Relaxed point defects in ScVO4 (I41/a)

Each is one defect in a periodic cell, named by the atoms that it adds and removes. Nearby atoms may have rearranged, and its site needn't be the most stable one. Unless it was free, the lattice is the bulk crystal's, which may come from another functional.

One V vacancy (O64Sc16V15, charge -3), loosely relaxed in r2SCAN:
95
Lattice="-9.7023 0 0 0 -9.7023 0 -4.8512 -4.8512 10.6206" pbc="T T T"
O -8.454 -0.464 0.4
O -3.631 -0.384 0.44
O -1.204 -6.89 0.494
O -6.094 -6.812 0.461
O -8.61 -5.281 0.495
O -3.809 -5.277 0.507
O -5.894 -1.996 0.487
O -1.051 -1.993 0.489
Sc -9.675 -8.532 1.308
V -2.453 -6.003 1.323
Sc -9.671 -3.597 1.326
V -7.228 -1.274 1.309
V -2.348 -1.187 1.315
Sc -4.869 -8.474 1.359
V -7.35 -6.056 1.378
Sc -4.776 -3.591 1.394
O -6.436 -4.79 2.146
O -6.48 -9.678 2.197
O -1.665 -9.568 2.162
O -8.102 -7.379 2.249
O -1.596 -4.756 2.171
O -8.005 -2.559 2.167
O -3.215 -7.237 2.276
O -3.157 -2.395 2.269
O -8.942 -9.757 2.978
O -4.069 -9.602 3.102
O -5.652 -7.358 3.081
O -8.832 -4.905 3.11
O -3.99 -4.72 3.098
O -5.611 -2.511 3.105
O -10.392 -2.419 3.203
O -10.481 -7.381 3.252
V -4.792 -6.07 3.89
V -4.856 -10.899 3.955
Sc -7.391 -8.629 4.03
Sc -7.25 -3.723 4.029
Sc -2.33 -3.548 4.001
Sc -2.482 -8.452 4.081
V -9.601 -6.145 4.068
V -9.644 -10.766 4.201
O -6.185 -10.224 4.79
O -11.142 -10.125 4.786
O -3.567 -6.789 4.845
O -6.029 -5.335 4.819
O -3.618 -11.685 4.878
O -10.87 -5.325 4.921
O -8.529 -2.355 4.946
O -8.403 -7 4.959
O -8.575 -9.702 5.423
O -3.838 -9.267 5.732
O -6.105 -7.789 5.795
O -8.319 -4.603 5.785
O -3.502 -4.386 5.751
O -6.124 -2.916 5.771
O -11.025 -2.801 5.766
O -11.228 -7.894 6.056
Sc -7.43 -10.961 6.536
V -9.622 -3.591 6.473
Sc -12.284 -10.8 6.603
V -4.819 -3.677 6.621
Sc -7.23 -6.179 6.741
Sc -12.012 -6.019 6.699
V -4.946 -8.503 6.833
O -11.297 -8.928 7.066
O -8.979 -12.092 7.526
O -4.127 -12.084 7.529
O -5.836 -9.878 7.464
O -3.827 -7.247 7.536
O -5.552 -4.979 7.494
O -10.361 -4.777 7.467
O -8.503 -7.249 7.883
O -13.166 -9.766 8.347
O -6.129 -7.377 8.342
O -11.383 -11.869 8.421
O -8.291 -9.821 8.38
O -12.852 -4.788 8.388
O -6.549 -12.118 8.492
O -11.249 -6.891 8.497
O -7.954 -4.83 8.479
V -12.089 -8.399 8.924
V -7.493 -8.425 9.056
V -12.102 -13.223 9.285
Sc -4.976 -10.849 9.282
Sc -9.556 -6.088 9.276
Sc -4.707 -6.124 9.255
V -7.239 -13.342 9.448
Sc -9.694 -10.996 9.375
O -10.892 -9.261 9.796
O -6.206 -9.288 10.041
O -10.823 -14.03 10.134
O -13.279 -7.751 10.083
O -5.898 -14.174 10.198
O -13.408 -12.534 10.195
O -8.567 -12.52 10.288
O -8.44 -7.706 10.315

One V vacancy (O64Sc16V15, charge -1), loosely relaxed in r2SCAN:
95
Lattice="-9.7023 0 0 0 -9.7023 0 -4.8512 -4.8512 10.6206" pbc="T T T"
O -8.538 -5.268 0.403
O -3.671 -5.287 0.431
O -6.063 -2.053 0.423
O -8.519 -0.464 0.433
O -5.947 -6.863 0.469
O -1.098 -6.849 0.495
O -1.173 -2 0.509
O -3.691 -0.455 0.45
Sc -9.673 -8.523 1.316
V -7.295 -6.12 1.285
V -2.376 -6.024 1.335
Sc -4.852 -3.669 1.325
Sc -4.818 -8.502 1.356
Sc -9.704 -3.618 1.388
V -7.304 -1.27 1.354
V -2.413 -1.172 1.381
O -6.418 -9.745 2.216
O -1.643 -9.535 2.178
O -8.034 -7.407 2.152
O -3.178 -7.274 2.221
O -6.513 -4.859 2.167
O -1.645 -4.704 2.18
O -8.064 -2.569 2.211
O -3.254 -2.44 2.235
O -8.908 -9.731 2.986
O -3.998 -9.621 3.058
O -5.589 -7.392 3.115
O -4.059 -4.791 3.072
O -5.665 -2.586 3.081
O -10.466 -7.279 3.203
O -8.955 -4.904 3.166
O -10.465 -2.306 3.24
V -4.835 -10.959 3.847
V -4.807 -6.087 3.949
Sc -7.304 -8.621 4
Sc -2.433 -8.456 3.983
Sc -7.322 -3.774 3.996
Sc -2.357 -3.536 3.97
V -9.596 -10.734 4.233
V -9.694 -6.12 4.206
O -3.603 -11.664 4.832
O -6.003 -10.241 4.834
O -8.292 -6.986 4.822
O -6.093 -5.364 4.843
O -3.511 -6.807 4.866
O -11.025 -5.112 4.881
O -10.998 -9.967 4.957
O -8.549 -2.375 4.966
O -8.403 -9.733 5.385
O -3.576 -9.204 5.747
O -6.105 -7.824 5.773
O -10.694 -7.259 5.844
O -8.488 -4.673 5.762
O -3.663 -4.367 5.774
O -6.146 -2.946 5.793
O -11.064 -2.738 5.792
Sc -7.347 -10.977 6.539
V -9.698 -3.597 6.495
Sc -12.268 -10.915 6.551
Sc -7.296 -6.197 6.598
V -4.835 -8.499 6.7
O -9.833 -8.03 6.72
Sc -12.148 -5.928 6.656
V -4.899 -3.659 6.726
O -8.927 -12.151 7.53
O -4.069 -12.027 7.541
O -4.101 -7.15 7.517
O -9.03 -7.102 7.463
O -10.54 -4.715 7.523
O -5.62 -9.801 7.551
O -5.697 -4.966 7.551
O -8.205 -9.791 8.328
O -12.77 -9.629 8.28
O -6.476 -12.13 8.437
O -11.331 -11.861 8.422
O -6.541 -7.293 8.404
O -8.069 -4.985 8.449
O -12.972 -4.813 8.389
O -11.416 -7.1 8.469
V -12.08 -13.254 9.205
V -7.364 -8.563 9.245
V -7.258 -13.419 9.287
Sc -4.863 -10.908 9.296
V -12.104 -8.425 9.316
Sc -9.728 -6.065 9.276
Sc -4.865 -6.098 9.286
Sc -9.617 -11.02 9.386
O -10.868 -14.08 10.118
O -10.79 -9.301 10.051
O -8.576 -7.725 10.148
O -5.968 -14.154 10.18
O -8.487 -12.599 10.214
O -13.332 -12.536 10.163
O -6.087 -9.318 10.151
O -13.472 -7.74 10.172

One V vacancy (O64Sc16V15, charge +1, atomic moments summing to 1.7 μB), loosely relaxed in r2SCAN:
95
Lattice="-9.7023 0 0 0 -9.7023 0 -4.8512 -4.8512 10.6206" pbc="T T T"
O -1.136 -2.035 0.379
O -1.136 -6.872 0.498
O -6.008 -6.783 0.488
O -8.541 -5.286 0.465
O -3.675 -5.244 0.484
O -5.977 -1.956 0.519
O -8.559 -0.452 0.47
O -3.67 -0.397 0.491
Sc -9.667 -3.648 1.317
Sc -4.83 -3.595 1.313
V -2.384 -1.238 1.301
Sc -9.685 -8.499 1.374
Sc -4.847 -8.458 1.376
V -2.405 -6.068 1.356
V -7.281 -6.014 1.375
V -7.272 -1.185 1.366
O -1.601 -9.703 2.223
O -6.499 -9.577 2.209
O -8.095 -7.294 2.25
O -3.188 -7.337 2.235
O -6.471 -4.692 2.158
O -3.174 -2.513 2.161
O -8.069 -2.449 2.245
O -1.579 -4.855 2.274
O -4.084 -9.654 3.117
O -5.624 -7.26 3.102
O -8.865 -4.776 3.111
O -4.036 -4.783 3.107
O -10.484 -2.514 3.078
O -5.616 -2.421 3.122
O -8.884 -9.621 3.168
O -10.48 -7.417 3.234
V -9.723 -10.921 3.959
Sc -2.437 -8.539 4.005
Sc -7.241 -8.427 3.951
V -9.636 -6.087 3.977
V -4.775 -6.05 4.015
Sc -2.396 -3.651 3.983
Sc -7.261 -3.594 3.979
V -4.886 -10.871 4.057
O -3.59 -11.741 4.862
O -8.483 -11.646 4.928
O -10.977 -10.157 4.853
O -6.239 -10.117 4.861
O -3.506 -6.852 4.866
O -8.364 -6.804 4.894
O -6.06 -5.216 4.868
O -10.865 -5.396 4.967
O -3.772 -9.356 5.682
O -6.045 -7.663 5.737
O -3.536 -4.457 5.75
O -10.996 -2.873 5.732
O -8.366 -4.371 5.777
O -6.099 -2.828 5.768
O -8.326 -9.151 5.946
O -11.258 -7.966 6.103
Sc -12.218 -10.916 6.575
Sc -7.156 -5.97 6.553
V -4.822 -3.668 6.604
V -9.684 -3.59 6.602
Sc -7.274 -10.99 6.716
V -4.892 -8.522 6.688
O -9.054 -8.404 6.681
Sc -12.061 -6.036 6.735
O -11.283 -8.951 7.056
O -4.058 -12.137 7.529
O -8.963 -12.021 7.538
O -5.719 -9.795 7.535
O -5.593 -4.942 7.516
O -3.991 -7.298 7.569
O -10.431 -4.806 7.556
O -6.64 -7.31 8.272
O -6.504 -12.14 8.444
O -11.335 -11.933 8.405
O -12.992 -9.836 8.385
O -8.042 -5 8.413
O -12.901 -4.88 8.433
O -8.132 -9.821 8.49
O -11.206 -6.977 8.475
V -12.071 -8.444 9.042
V -12.13 -13.253 9.25
V -7.268 -13.42 9.315
Sc -4.852 -10.907 9.309
V -7.311 -8.533 9.301
Sc -4.788 -6.107 9.306
Sc -9.646 -10.996 9.409
Sc -9.756 -5.916 9.44
O -10.831 -9.243 9.917
O -13.279 -7.734 10.098
O -8.585 -7.656 10.086
O -5.983 -14.161 10.189
O -10.893 -14.021 10.203
O -8.523 -12.587 10.208
O -13.387 -12.55 10.184
O -6.003 -9.286 10.186

One V vacancy (O64Sc16V15, charge +3), loosely relaxed in r2SCAN:
95
Lattice="-9.7023 0 0 0 -9.7023 0 -4.8512 -4.8512 10.6206" pbc="T T T"
O -8.471 -5.272 0.413
O -1.146 -2.05 0.384
O -1.12 -6.884 0.483
O -5.999 -6.837 0.499
O -3.59 -5.282 0.48
O -6.005 -2.02 0.493
O -8.583 -0.46 0.478
O -3.72 -0.461 0.491
Sc -4.855 -8.522 1.337
Sc -9.655 -3.635 1.311
Sc -4.812 -3.646 1.308
V -2.41 -1.277 1.291
V -7.286 -1.219 1.339
Sc -9.694 -8.542 1.362
V -2.393 -6.147 1.37
V -7.254 -6.036 1.378
O -1.632 -9.752 2.214
O -6.515 -9.612 2.176
O -3.219 -7.41 2.198
O -6.439 -4.733 2.187
O -3.157 -2.574 2.167
O -8.126 -7.268 2.282
O -8.06 -2.427 2.3
O -1.456 -4.987 2.368
O -4.146 -9.719 3.141
O -10.582 -7.459 3.127
O -5.618 -7.302 3.074
O -8.812 -4.789 3.086
O -3.98 -4.834 3.091
O -10.455 -2.569 3.1
O -8.907 -9.592 3.213
O -5.604 -2.451 3.155
V -9.918 -5.981 3.713
Sc -7.174 -8.482 3.859
V -9.721 -10.936 3.964
Sc -2.505 -8.619 3.972
V -4.784 -6.074 3.983
Sc -7.252 -3.617 3.997
Sc -2.423 -3.608 3.983
V -4.923 -10.913 4.118
O -11.043 -10.217 4.799
O -8.568 -6.971 4.782
O -3.59 -11.765 4.898
O -6.296 -10.131 4.911
O -3.56 -6.897 4.871
O -10.916 -5.407 4.928
O -6.066 -5.263 4.851
O -8.508 -11.565 5.019
O -3.756 -9.369 5.712
O -6.19 -7.724 5.741
O -3.556 -4.468 5.773
O -8.375 -4.427 5.751
O -10.974 -2.915 5.765
O -6.067 -2.844 5.786
O -11.261 -7.944 5.983
O -9.003 -7.139 6.24
Sc -12.171 -10.961 6.554
O -8.939 -8.382 6.619
Sc -7.076 -5.93 6.605
V -9.669 -3.656 6.628
V -4.92 -8.5 6.657
V -4.778 -3.633 6.656
Sc -7.223 -11.033 6.774
O -10.658 -8.817 6.755
Sc -12.138 -6.065 6.758
O -4.097 -7.239 7.529
O -10.444 -4.908 7.529
O -8.9 -12.127 7.583
O -3.999 -12.073 7.553
O -5.641 -9.78 7.583
O -5.592 -4.882 7.568
O -12.738 -9.686 8.295
O -6.625 -7.303 8.302
O -11.297 -11.955 8.408
O -8.144 -9.834 8.405
O -8.047 -5.017 8.41
O -12.903 -4.882 8.431
O -6.438 -12.116 8.454
O -11.262 -7.112 8.478
V -7.255 -13.42 9.278
V -12.117 -13.265 9.254
Sc -4.803 -10.898 9.325
V -7.294 -8.564 9.274
V -12.034 -8.454 9.281
Sc -4.822 -6.104 9.33
Sc -9.614 -11.034 9.417
Sc -9.747 -5.968 9.417
O -10.737 -9.294 10.058
O -8.567 -7.703 10.071
O -6.02 -14.171 10.202
O -10.884 -14.072 10.18
O -13.372 -12.562 10.193
O -8.491 -12.622 10.211
O -5.994 -9.303 10.188
O -13.336 -7.72 10.191

One V vacancy (O64Sc16V15, charge -2, atomic moments summing to 0.8 μB), loosely relaxed in r2SCAN:
95
Lattice="-9.7023 0 0 0 -9.7023 0 -4.8512 -4.8512 10.6206" pbc="T T T"
O -8.464 -0.446 0.398
O -3.637 -0.396 0.433
O -1.2 -6.875 0.481
O -6.094 -6.809 0.454
O -8.62 -5.267 0.48
O -3.807 -5.278 0.498
O -5.917 -1.998 0.492
O -1.072 -1.986 0.486
Sc -9.68 -8.524 1.306
Sc -4.882 -8.483 1.345
V -2.46 -6.017 1.315
V -7.245 -1.266 1.317
V -2.372 -1.204 1.321
V -7.361 -6.054 1.363
Sc -9.697 -3.593 1.365
Sc -4.796 -3.606 1.389
O -6.463 -4.791 2.141
O -6.485 -9.678 2.203
O -1.668 -9.577 2.153
O -3.22 -7.269 2.248
O -1.611 -4.778 2.186
O -8.018 -2.547 2.183
O -8.101 -7.366 2.253
O -3.175 -2.431 2.26
O -8.94 -9.754 2.976
O -4.076 -9.64 3.072
O -5.631 -7.368 3.111
O -8.854 -4.892 3.113
O -4.012 -4.762 3.104
O -5.627 -2.53 3.11
O -10.493 -7.399 3.246
O -10.41 -2.43 3.197
V -4.869 -10.923 3.949
V -4.772 -6.1 3.942
Sc -7.386 -8.625 4.029
Sc -2.502 -8.513 3.967
Sc -7.26 -3.731 4.027
Sc -2.337 -3.579 3.986
V -9.613 -6.149 4.051
V -9.635 -10.77 4.191
O -6.173 -10.223 4.799
O -11.142 -10.135 4.777
O -6.026 -5.35 4.839
O -3.626 -11.717 4.865
O -3.498 -6.835 4.861
O -10.874 -5.358 4.943
O -8.531 -2.348 4.942
O -8.429 -7.002 4.961
O -8.581 -9.692 5.425
O -3.783 -9.284 5.725
O -6.076 -7.792 5.792
O -8.327 -4.601 5.79
O -3.526 -4.406 5.751
O -6.131 -2.916 5.768
O -11.037 -2.829 5.765
O -11.172 -7.961 6.116
Sc -7.43 -10.946 6.542
V -9.617 -3.599 6.481
Sc -12.286 -10.902 6.566
V -4.836 -3.669 6.624
Sc -7.244 -6.188 6.747
Sc -12.049 -5.939 6.732
V -4.901 -8.506 6.81
O -11.163 -8.91 7.027
O -8.978 -12.092 7.523
O -4.122 -12.063 7.515
O -5.797 -9.859 7.464
O -5.564 -4.963 7.502
O -10.373 -4.778 7.483
O -3.817 -7.238 7.551
O -8.541 -7.245 7.863
O -13.092 -9.712 8.3
O -6.155 -7.345 8.347
O -11.381 -11.86 8.41
O -8.289 -9.814 8.361
O -12.87 -4.761 8.387
O -6.539 -12.095 8.471
O -11.281 -6.887 8.512
O -7.957 -4.827 8.469
V -12.13 -8.353 9.024
V -7.493 -8.415 9.056
V -12.1 -13.207 9.291
Sc -4.96 -10.827 9.279
Sc -9.556 -6.084 9.274
Sc -4.75 -6.086 9.266
V -7.235 -13.328 9.421
Sc -9.682 -10.995 9.376
O -10.896 -9.239 9.81
O -6.208 -9.281 10.033
O -10.831 -14.03 10.137
O -13.309 -7.733 10.143
O -5.898 -14.152 10.185
O -13.404 -12.51 10.194
O -8.564 -12.525 10.269
O -8.454 -7.706 10.304

One V vacancy (O64Sc16V15, charge +2, atomic moments summing to 2.6 μB), loosely relaxed in r2SCAN:
95
Lattice="-9.7023 0 0 0 -9.7023 0 -4.8512 -4.8512 10.6206" pbc="T T T"
O -1.142 -2.036 0.379
O -1.126 -6.867 0.495
O -6.006 -6.781 0.486
O -8.539 -5.276 0.452
O -3.667 -5.242 0.477
O -5.992 -1.952 0.518
O -8.56 -0.442 0.477
O -3.671 -0.395 0.489
Sc -9.674 -3.651 1.328
Sc -4.832 -3.596 1.308
V -2.391 -1.245 1.301
Sc -9.684 -8.491 1.377
Sc -4.837 -8.456 1.358
V -2.401 -6.073 1.35
V -7.278 -6.003 1.364
V -7.277 -1.18 1.373
O -1.592 -9.716 2.222
O -6.491 -9.561 2.19
O -3.179 -7.35 2.221
O -6.476 -4.685 2.156
O -3.176 -2.523 2.158
O -8.09 -7.277 2.252
O -1.577 -4.866 2.277
O -8.08 -2.434 2.264
O -4.096 -9.67 3.115
O -5.601 -7.255 3.09
O -8.867 -4.783 3.115
O -4.034 -4.792 3.107
O -10.485 -2.527 3.077
O -5.622 -2.416 3.121
O -8.867 -9.601 3.185
O -10.484 -7.431 3.233
V -9.718 -10.922 3.944
Sc -7.189 -8.415 3.886
Sc -2.455 -8.561 3.961
V -9.648 -6.095 3.972
V -4.758 -6.053 4.021
Sc -2.393 -3.658 3.968
Sc -7.268 -3.596 3.968
V -4.901 -10.875 4.065
O -10.982 -10.171 4.835
O -3.599 -11.758 4.858
O -8.494 -11.625 4.945
O -6.265 -10.117 4.864
O -3.495 -6.873 4.872
O -8.388 -6.833 4.911
O -6.058 -5.229 4.865
O -10.869 -5.421 4.973
O -3.772 -9.371 5.682
O -6.068 -7.685 5.735
O -3.541 -4.468 5.746
O -10.999 -2.897 5.733
O -8.363 -4.367 5.773
O -6.093 -2.838 5.758
O -8.477 -9.161 5.974
O -11.283 -8.013 6.113
Sc -7.14 -5.959 6.549
Sc -12.225 -10.968 6.55
V -4.812 -3.67 6.605
V -9.682 -3.6 6.607
Sc -7.236 -11.055 6.727
V -4.892 -8.526 6.686
O -8.839 -8.262 6.732
Sc -12.084 -6.009 6.753
O -11.236 -8.97 7.023
O -4.059 -12.127 7.527
O -8.954 -12.032 7.547
O -5.723 -9.796 7.539
O -5.591 -4.928 7.521
O -4.009 -7.286 7.566
O -10.431 -4.824 7.557
O -6.643 -7.302 8.283
O -6.496 -12.129 8.442
O -11.336 -11.927 8.395
O -12.968 -9.79 8.357
O -8.04 -4.993 8.414
O -12.902 -4.872 8.433
O -8.173 -9.779 8.465
O -11.228 -6.997 8.479
V -12.086 -8.431 9.105
V -12.128 -13.242 9.25
V -7.264 -13.419 9.314
Sc -4.846 -10.9 9.316
V -7.316 -8.522 9.31
Sc -4.797 -6.089 9.32
Sc -9.644 -10.997 9.416
Sc -9.763 -5.913 9.443
O -10.834 -9.244 9.946
O -13.299 -7.722 10.133
O -8.592 -7.648 10.094
O -5.983 -14.156 10.191
O -10.886 -14.013 10.194
O -8.516 -12.584 10.208
O -13.383 -12.542 10.182
O -6.01 -9.29 10.184

One Sc vacancy (O64Sc15V16, charge -1), loosely relaxed in r2SCAN:
95
Lattice="-9.7023 0 0 0 -9.7023 0 -4.8512 -4.8512 10.6206" pbc="T T T"
O -1.302 -6.763 0.236
O -8.372 -0.501 0.255
O -3.749 -5.309 0.445
O -5.991 -6.892 0.502
O -8.648 -5.316 0.477
O -5.945 -1.999 0.485
O -3.581 -0.436 0.467
O -1.131 -1.924 0.586
Sc -4.837 -8.505 1.319
V -7.328 -6.119 1.321
V -2.437 -6.131 1.278
Sc -9.715 -3.702 1.334
Sc -4.9 -3.701 1.275
V -7.286 -1.209 1.303
V -2.432 -1.247 1.439
O -3.153 -7.464 2.172
O -1.66 -4.86 2.175
O -6.53 -4.8 2.167
O -3.246 -2.581 2.151
O -8.123 -2.476 2.153
O -6.634 -9.63 2.31
O -7.952 -7.216 2.418
O -1.423 -9.716 2.463
O -9.728 -9.954 2.778
O -3.934 -9.762 3.006
O -4.103 -4.867 3.075
O -8.943 -4.754 3.134
O -5.645 -2.487 3.102
O -5.513 -7.412 3.171
O -10.514 -7.249 3.242
O -10.624 -2.653 3.17
Sc -7.276 -3.655 3.898
V -4.829 -10.934 3.964
Sc -7.198 -8.382 4.041
Sc -2.398 -8.411 4.025
V -4.854 -6.081 4.036
Sc -2.513 -3.767 3.956
V -9.702 -6.032 4.051
V -9.928 -11.16 4.172
O -8.375 -11.608 4.723
O -3.558 -11.718 4.826
O -6.169 -5.277 4.823
O -6.028 -10.076 4.88
O -3.535 -6.814 4.904
O -10.978 -5.2 4.927
O -11.02 -10.065 4.992
O -8.437 -6.819 4.971
O -8.427 -9.276 5.668
O -3.622 -4.405 5.729
O -8.433 -4.346 5.745
O -6.111 -2.827 5.707
O -10.816 -2.712 5.696
O -3.588 -9.256 5.751
O -10.972 -7.654 5.824
O -6.09 -7.641 5.766
Sc -7.229 -10.882 6.631
V -9.68 -8.494 6.612
V -4.828 -8.466 6.65
V -4.865 -3.588 6.632
Sc -12.108 -10.878 6.682
Sc -12.125 -6.021 6.667
Sc -7.287 -6.027 6.672
V -9.671 -3.624 6.685
O -8.847 -12.028 7.483
O -4.044 -12.018 7.476
O -10.461 -9.725 7.543
O -5.647 -9.696 7.543
O -8.885 -7.276 7.546
O -4.043 -7.209 7.533
O -10.499 -4.899 7.521
O -5.644 -4.888 7.467
O -6.434 -12.077 8.311
O -11.252 -12.106 8.355
O -12.912 -9.763 8.387
O -8.043 -9.781 8.384
O -6.478 -7.13 8.432
O -8.119 -4.871 8.351
O -12.932 -4.843 8.35
O -11.345 -7.175 8.459
V -7.255 -13.32 9.241
V -7.282 -8.457 9.231
V -12.079 -13.345 9.291
Sc -9.673 -10.925 9.309
Sc -4.844 -10.939 9.316
V -12.143 -8.482 9.279
Sc -9.697 -6.067 9.314
Sc -4.826 -5.991 9.303
O -6.053 -14.152 10.052
O -8.565 -12.582 10.142
O -13.257 -12.471 10.103
O -13.433 -7.766 10.148
O -8.54 -7.715 10.149
O -10.784 -14.141 10.185
O -10.903 -9.305 10.17
O -6.032 -9.16 10.158

One Sc vacancy (O64Sc15V16, charge +1), loosely relaxed in r2SCAN:
95
Lattice="-9.7023 0 0 0 -9.7023 0 -4.8512 -4.8512 10.6206" pbc="T T T"
O -1.281 -6.754 0.208
O -8.512 -0.173 0.196
O -8.534 -5.459 0.449
O -6.095 -6.889 0.472
O -3.723 -5.292 0.483
O -5.905 -1.995 0.477
O -1.013 -1.916 0.487
O -3.654 -0.412 0.5
V -7.238 -1.169 1.186
Sc -4.78 -8.475 1.325
V -2.377 -6.09 1.287
Sc -9.686 -3.558 1.33
Sc -4.761 -3.626 1.325
V -7.255 -6.057 1.405
V -2.352 -1.177 1.365
O -6.574 -9.573 2.062
O -1.557 -4.815 2.134
O -6.474 -4.701 2.116
O -3.157 -2.503 2.194
O -8.024 -2.307 2.178
O -3.05 -7.374 2.286
O -1.748 -9.754 2.439
O -8.283 -7.258 2.44
O -9.677 -7.008 2.729
O -5.771 -7.254 3
O -4.054 -4.812 3.096
O -8.78 -4.59 3.122
O -10.452 -2.511 3.131
O -5.586 -2.44 3.101
O -4.223 -9.605 3.158
O -8.912 -9.716 3.272
V -4.898 -6.057 3.948
Sc -2.441 -3.607 3.922
Sc -2.526 -8.604 4.045
Sc -7.344 -8.546 4.028
Sc -7.189 -3.512 3.969
V -9.727 -10.932 4.074
V -4.873 -10.914 4.068
V -9.496 -5.799 4.116
O -11.028 -5.345 4.729
O -6.165 -5.255 4.797
O -3.553 -11.697 4.882
O -6.226 -10.159 4.869
O -8.415 -6.892 4.947
O -3.699 -6.898 4.88
O -8.461 -11.799 4.958
O -11.003 -10.147 4.982
O -11.014 -7.701 5.665
O -6.148 -7.713 5.736
O -8.61 -4.571 5.672
O -3.599 -4.421 5.721
O -6.06 -2.84 5.738
O -8.475 -9.305 5.823
O -3.659 -9.334 5.758
O -11.006 -2.875 5.775
Sc -7.323 -10.939 6.639
V -9.777 -8.492 6.615
V -4.901 -8.487 6.635
Sc -12.209 -6.096 6.586
Sc -7.323 -6.091 6.635
V -9.726 -3.618 6.636
Sc -12.161 -10.911 6.679
V -4.836 -3.658 6.661
O -5.69 -4.94 7.442
O -8.992 -12.063 7.541
O -5.707 -9.748 7.521
O -4.093 -7.267 7.537
O -8.965 -7.244 7.519
O -10.673 -4.789 7.549
O -4.066 -12.11 7.617
O -10.54 -9.725 7.552
O -6.533 -12.089 8.314
O -13 -4.984 8.275
O -8.182 -4.863 8.313
O -12.977 -9.722 8.442
O -11.342 -7.2 8.378
O -6.539 -7.187 8.365
O -11.419 -12.025 8.512
O -8.071 -9.797 8.463
V -11.915 -13.566 9.078
V -7.343 -13.324 9.244
Sc -4.974 -10.867 9.227
Sc -4.94 -6.037 9.249
V -12.116 -8.463 9.273
V -7.256 -8.496 9.258
Sc -9.608 -6.137 9.292
Sc -9.699 -10.884 9.355
O -6.142 -14.173 10.033
O -10.717 -14.237 10.092
O -10.856 -9.247 10.148
O -5.915 -9.152 10.118
O -8.61 -12.547 10.187
O -8.468 -7.703 10.193
O -13.271 -7.59 10.263
O -13.119 -13.345 10.466

One Sc vacancy (O64Sc15V16, atomic moments summing to 0.9 μB), loosely relaxed in r2SCAN:
95
Lattice="-9.7023 0 0 0 -9.7023 0 -4.8512 -4.8512 10.6206" pbc="T T T"
O -1.296 -6.912 0.169
O -8.406 -0.368 0.172
O -8.602 -5.26 0.431
O -1.099 -2.015 0.43
O -6.042 -6.857 0.511
O -3.692 -5.288 0.475
O -6.011 -1.989 0.475
O -3.661 -0.421 0.509
V -2.406 -6.223 1.222
Sc -9.704 -3.637 1.237
V -7.295 -1.055 1.224
Sc -4.85 -8.491 1.309
V -7.277 -5.956 1.314
Sc -4.851 -3.638 1.268
V -2.424 -1.319 1.313
O -6.682 -9.45 2.217
O -3.019 -7.529 2.217
O -1.381 -5.169 2.165
O -6.531 -4.62 2.152
O -3.169 -2.655 2.15
O -8.32 -2.11 2.167
O -1.597 -10.042 2.448
O -8.103 -6.935 2.45
O -4.149 -9.732 3.111
O -5.55 -7.243 3.113
O -4.022 -4.914 3.075
O -5.68 -2.358 3.073
O -8.858 -4.543 3.174
O -10.547 -2.732 3.174
O -9.232 -8.961 3.35
O -10.17 -8.017 3.354
V -9.876 -10.982 3.758
V -9.528 -5.996 3.758
Sc -2.526 -8.676 4.005
Sc -7.173 -8.299 4.005
Sc -2.454 -3.793 3.979
Sc -7.247 -3.486 3.976
V -4.887 -10.937 4.097
V -4.811 -6.038 4.1
O -8.488 -11.468 4.651
O -10.916 -5.512 4.652
O -3.571 -11.846 4.829
O -6.129 -5.132 4.832
O -10.949 -10.32 4.891
O -6.133 -9.97 4.892
O -3.566 -7.007 4.893
O -8.454 -6.656 4.891
O -3.591 -9.441 5.728
O -6.111 -7.536 5.731
O -3.601 -4.593 5.656
O -6.103 -2.685 5.653
O -8.443 -9.144 5.763
O -10.961 -7.837 5.765
O -8.427 -4.238 5.779
O -10.978 -3.039 5.78
V -4.851 -8.489 6.527
V -4.854 -3.64 6.476
Sc -7.313 -10.826 6.623
Sc -12.094 -6.156 6.625
Sc -12.085 -11.032 6.677
V -9.702 -8.492 6.74
Sc -7.325 -5.947 6.682
V -9.703 -3.639 6.769
O -4.057 -12.156 7.419
O -5.648 -4.826 7.423
O -8.921 -11.927 7.464
O -10.51 -9.819 7.539
O -5.656 -9.66 7.489
O -4.044 -7.321 7.49
O -8.897 -7.163 7.539
O -10.485 -5.053 7.464
O -6.495 -12.025 8.301
O -12.911 -4.954 8.304
O -11.251 -12.221 8.358
O -12.91 -9.866 8.405
O -8.097 -9.67 8.38
O -11.311 -7.31 8.382
O -6.496 -7.113 8.405
O -8.158 -4.756 8.358
V -12.148 -13.428 9.287
V -7.256 -13.254 9.286
Sc -4.868 -10.964 9.269
Sc -9.704 -10.934 9.298
V -12.144 -8.558 9.255
V -7.262 -8.423 9.253
Sc -9.706 -6.045 9.297
Sc -4.833 -6.016 9.268
O -6.093 -14.203 10.025
O -13.312 -12.481 10.029
O -6.02 -9.242 10.127
O -13.383 -7.735 10.129
O -10.805 -14.146 10.194
O -8.598 -12.535 10.194
O -10.879 -9.314 10.175
O -8.525 -7.665 10.173
